Relaxed structures: FrZnAs

One point defect at a time was put into FrZnAs: Zn vacancy; As-on-Zn antisite; Li interstitial. The perfect cell has 24 atoms. Its lattice was held, and the atoms relaxed.

FrZnAs (P63/mmc), relaxed in r2SCAN:
{"group": "P6_3/mmc", "cell": {"a": 4.261, "c": 12.129}, "sites": [["As", "2d", "1/3", "2/3", 0.75], ["Fr", "2a", 0, 0, 0], ["Zn", "2c", "1/3", "2/3", 0.25]]}

FrZnAs (P63/mmc), relaxed in PBEsol:
{"group": "P6_3/mmc", "cell": {"a": 4.235, "c": 11.851}, "sites": [["As", "2d", "1/3", "2/3", 0.75], ["Fr", "2a", 0, 0, 0], ["Zn", "2c", "1/3", "2/3", 0.25]]}

FrZnAs (P63/mmc), relaxed in r2SCAN+D3(BJ)-ATM:
{"group": "P6_3/mmc", "cell": {"a": 4.242, "c": 12.041}, "sites": [["As", "2d", "1/3", "2/3", 0.75], ["Fr", "2a", 0, 0, 0], ["Zn", "2c", "1/3", "2/3", 0.25]]}

A neutral Zn vacancy in FrZnAs (P63/mmc), 24-atom cell, relaxed in r2SCAN:
{"group": "P-6m2", "cell": {"a": 8.523, "c": 12.129}, "sites": [["As", "1b", 0, 0, 0.5], ["As", "1e", "2/3", "1/3", 0], ["As", "3j", 0.171, 0.342, 0], ["As", "3k", 0.5005, 0.001, 0.5], ["Fr", "2h", "1/3", "2/3", 0.2532], ["Fr", "6n", 0.3257, 0.1629, 0.2429], ["Zn", "1f", "2/3", "1/3", 0.5], ["Zn", "3j", 0.0027, 0.5013, 0], ["Zn", "3k", 0.1665, 0.333, 0.5]]}

A neutral Zn vacancy in FrZnAs (P63/mmc), 24-atom cell, relaxed in PBEsol:
{"group": "P-6m2", "cell": {"a": 8.469, "c": 11.851}, "sites": [["As", "1b", 0, 0, 0.5], ["As", "1e", "2/3", "1/3", 0], ["As", "3j", 0.1693, 0.3385, 0], ["As", "3k", 0.5005, 0.001, 0.5], ["Fr", "2h", "1/3", "2/3", 0.2524], ["Fr", "6n", 0.3256, 0.1628, 0.2432], ["Zn", "1f", "2/3", "1/3", 0.5], ["Zn", "3j", 0.0031, 0.5015, 0], ["Zn", "3k", 0.1666, 0.3332, 0.5]]}

A neutral Zn vacancy in FrZnAs (P63/mmc), 24-atom cell, relaxed in r2SCAN+D3(BJ)-ATM:
{"group": "P-6m2", "cell": {"a": 8.484, "c": 12.041}, "sites": [["As", "1b", 0, 0, 0.5], ["As", "1e", "2/3", "1/3", 0], ["As", "3j", 0.1701, 0.3402, 0], ["As", "3k", 0.5005, 0.001, 0.5], ["Fr", "2h", "1/3", "2/3", 0.2533], ["Fr", "6n", 0.3257, 0.1629, 0.2431], ["Zn", "1f", "2/3", "1/3", 0.5], ["Zn", "3j", 0.0028, 0.5014, 0], ["Zn", "3k", 0.1665, 0.333, 0.5]]}

A neutral As-on-Zn antisite in FrZnAs (P63/mmc), 24-atom cell, spin-polarized, relaxed in r2SCAN:
{"group": "P-6m2", "cell": {"a": 8.523, "c": 12.129}, "sites": [["As", "1a", 0, 0, 0], ["As", "1b", 0, 0, 0.5], ["As", "1e", "2/3", "1/3", 0], ["As", "3j", 0.1767, 0.3534, 0], ["As", "3k", 0.5006, 0.0012, 0.5], ["Fr", "2h", "1/3", "2/3", 0.2608], ["Fr", "6n", 0.3247, 0.1624, 0.2472], ["Zn", "1f", "2/3", "1/3", 0.5], ["Zn", "3j", 0.5029, 0.0058, 0], ["Zn", "3k", 0.1663, 0.3327, 0.5]]}

A neutral As-on-Zn antisite in FrZnAs (P63/mmc), 24-atom cell, spin-polarized, relaxed in PBEsol:
{"group": "P-6m2", "cell": {"a": 8.469, "c": 11.851}, "sites": [["As", "1a", 0, 0, 0], ["As", "1b", 0, 0, 0.5], ["As", "1e", "2/3", "1/3", 0], ["As", "3j", 0.1759, 0.3518, 0], ["As", "3k", 0.5006, 0.0013, 0.5], ["Fr", "2h", "1/3", "2/3", 0.2598], ["Fr", "6n", 0.3245, 0.1622, 0.2473], ["Zn", "1f", "2/3", "1/3", 0.5], ["Zn", "3j", 0.5025, 0.005, 0], ["Zn", "3k", 0.1665, 0.3329, 0.5]]}

A neutral As-on-Zn antisite in FrZnAs (P63/mmc), 24-atom cell, spin-polarized, relaxed in r2SCAN+D3(BJ)-ATM:
{"group": "P-6m2", "cell": {"a": 8.484, "c": 12.041}, "sites": [["As", "1c", "1/3", "2/3", 0], ["As", "1e", "2/3", "1/3", 0], ["As", "1f", "2/3", "1/3", 0.5], ["As", "3j", 0.3134, 0.1567, 0], ["As", "3k", 0.1673, 0.3345, 0.5], ["Fr", "2g", 0, 0, 0.2605], ["Fr", "6n", 0.5041, 0.0082, 0.2473], ["Zn", "1d", "1/3", "2/3", 0.5], ["Zn", "3j", 0.1696, 0.3392, 0], ["Zn", "3k", 0.334, 0.167, 0.5]]}

A neutral Li interstitial in FrZnAs (P63/mmc), 24-atom cell, relaxed in r2SCAN:
{"group": "P3m1", "cell": {"a": 8.523, "c": 12.129}, "sites": [["As", "1a", 0, 0, 0.2557], ["As", "1b", "1/3", "2/3", 0.7477], ["As", "3d", 0.3247, 0.1624, 0.7382], ["As", "3d", 0.5008, 0.0016, 0.2429], ["Fr", "1c", "2/3", "1/3", 0.4978], ["Fr", "1c", "2/3", "1/3", 0.9882], ["Fr", "3d", 0.172, 0.3439, 0.0024], ["Fr", "3d", 0.1777, 0.3555, 0.4834], ["Li", "1a", 0, 0, 0.6298], ["Zn", "1a", 0, 0, 0.8125], ["Zn", "1b", "1/3", "2/3", 0.2412], ["Zn", "3d", 0.0011, 0.5005, 0.7436], ["Zn", "3d", 0.3336, 0.1668, 0.2451]]}

A neutral Li interstitial in FrZnAs (P63/mmc), 24-atom cell, relaxed in PBEsol:
{"group": "P3m1", "cell": {"a": 8.469, "c": 11.851}, "sites": [["As", "1a", 0, 0, 0.2673], ["As", "1b", "1/3", "2/3", 0.7541], ["As", "3d", 0.3243, 0.1622, 0.7361], ["As", "3d", 0.5009, 0.0017, 0.241], ["Fr", "1c", "2/3", "1/3", 0.4981], ["Fr", "1c", "2/3", "1/3", 0.9895], ["Fr", "3d", 0.1699, 0.3398, 0.0027], ["Fr", "3d", 0.1809, 0.3618, 0.4842], ["Li", "1a", 0, 0, 0.6172], ["Zn", "1a", 0, 0, 0.8067], ["Zn", "1b", "1/3", "2/3", 0.2406], ["Zn", "3d", 0.0008, 0.5004, 0.7442], ["Zn", "3d", 0.3334, 0.1667, 0.2471]]}

A neutral Li interstitial in FrZnAs (P63/mmc), 24-atom cell, relaxed in r2SCAN+D3(BJ)-ATM:
{"group": "P3m1", "cell": {"a": 8.484, "c": 12.041}, "sites": [["As", "1a", 0, 0, 0.2567], ["As", "1b", "1/3", "2/3", 0.7476], ["As", "3d", 0.3246, 0.1623, 0.7378], ["As", "3d", 0.5008, 0.0016, 0.2429], ["Fr", "1c", "2/3", "1/3", 0.4972], ["Fr", "1c", "2/3", "1/3", 0.9885], ["Fr", "3d", 0.1719, 0.3437, 0.0022], ["Fr", "3d", 0.1776, 0.3553, 0.4841], ["Li", "1a", 0, 0, 0.6283], ["Zn", "1a", 0, 0, 0.8125], ["Zn", "1b", "1/3", "2/3", 0.2411], ["Zn", "3d", 0.0008, 0.5004, 0.7436], ["Zn", "3d", 0.3335, 0.1668, 0.2455]]}
